Relaxed surfaces of GeBe26S27 (F-43m)

Miller indices refer to the conventional cell with roughly a = 14.7 Å. A slab's termination, or an adsorbate's site, needn't be the most stable one. Unless it was free, the lattice is the bulk crystal's, which may come from another functional.

A (110) slab (52 Be, 2 Ge and 54 S atoms), relaxed in r2SCAN with the first 36 atoms held:
108
Lattice="10.4251 0 0 0 14.7433 0 0 0 22.64" pbc="T T F"
Ge 0 0 10.477
Be 3.527 0.005 10.477
Be 6.898 0.005 10.477
S 5.213 1.226 10.477
S 2.008 1.42 10.477
S 8.417 1.42 10.477
Be 0 4.914 10.477
Be 3.472 4.917 10.477
Be 6.953 4.917 10.477
S 1.737 6.144 10.477
S 5.213 6.145 10.477
S 8.689 6.144 10.477
Be 0 9.829 10.477
Be 3.474 9.828 10.477
Be 6.951 9.828 10.477
S 1.737 11.059 10.477
S 5.213 11.057 10.477
S 8.688 11.059 10.477
Be 1.767 2.494 12.238
Be 5.213 2.455 12.218
Be 8.658 2.494 12.238
S 0 3.684 12.214
S 3.473 3.686 12.217
S 6.952 3.686 12.217
Be 1.738 7.372 12.215
Be 5.213 7.367 12.163
Be 8.687 7.372 12.215
S 0 8.6 12.214
S 3.476 8.6 12.217
S 6.949 8.6 12.217
Be 1.76 12.249 12.245
Be 8.665 12.249 12.245
Be 5.213 12.287 12.216
S 3.473 13.515 12.214
S 6.952 13.515 12.214
S 0 13.323 12.486
S 5.213 6.241 6.935
S 1.78 10.922 6.886
S 8.646 10.922 6.886
S 1.75 1.279 6.983
S 5.213 1.257 6.982
S 8.675 1.279 6.983
S 1.731 6.196 6.963
S 8.694 6.196 6.963
S 5.213 11.041 6.976
Be 0 0.291 7.303
Be 3.476 0.309 7.429
Be 6.949 0.309 7.429
Be 0 5.247 7.426
Be 3.49 5.286 7.394
Be 6.936 5.286 7.394
Be 3.504 10.048 7.403
Be 6.921 10.048 7.403
Be 0 10.055 7.371
S 0 13.257 8.223
Be 1.751 12.185 8.571
Be 8.674 12.185 8.571
Be 1.781 2.519 8.658
Be 5.213 2.468 8.688
Be 8.644 2.519 8.658
S 3.503 3.732 8.714
S 6.922 3.732 8.714
Be 1.736 7.356 8.712
Be 5.213 7.355 8.715
Be 8.689 7.356 8.712
Be 5.213 12.256 8.691
S 3.461 13.478 8.736
S 6.964 13.478 8.736
S 0 3.681 8.75
S 0 8.569 8.774
S 3.48 8.557 8.787
S 6.945 8.557 8.787
S 1.729 1.196 13.947
S 5.213 1.207 13.938
S 8.696 1.196 13.947
S 1.743 6.127 13.941
S 5.213 6.118 13.879
S 8.682 6.127 13.941
S 5.213 11.028 13.939
Be 0 4.911 13.99
Be 3.494 4.902 13.965
Be 6.931 4.902 13.965
Be 0 9.805 13.992
Be 3.498 9.783 13.995
Be 6.927 9.783 13.995
S 1.762 11.003 13.966
S 8.664 11.003 13.966
Be 3.474 14.724 13.993
Be 6.951 14.724 13.993
Be 0 14.691 14.124
Be 1.738 2.771 15.259
Be 5.213 2.774 15.255
Be 8.687 2.771 15.259
Be 1.719 7.681 15.28
Be 8.706 7.681 15.28
Be 1.734 12.567 15.298
Be 5.213 12.586 15.261
Be 8.691 12.567 15.298
S 0 3.712 15.714
S 3.476 3.718 15.705
S 6.949 3.718 15.705
S 0 8.627 15.731
S 3.475 13.531 15.716
S 6.95 13.531 15.716
S 3.419 8.664 15.751
S 7.006 8.664 15.751
S 0 13.494 15.847
Ge 5.213 7.119 16.107
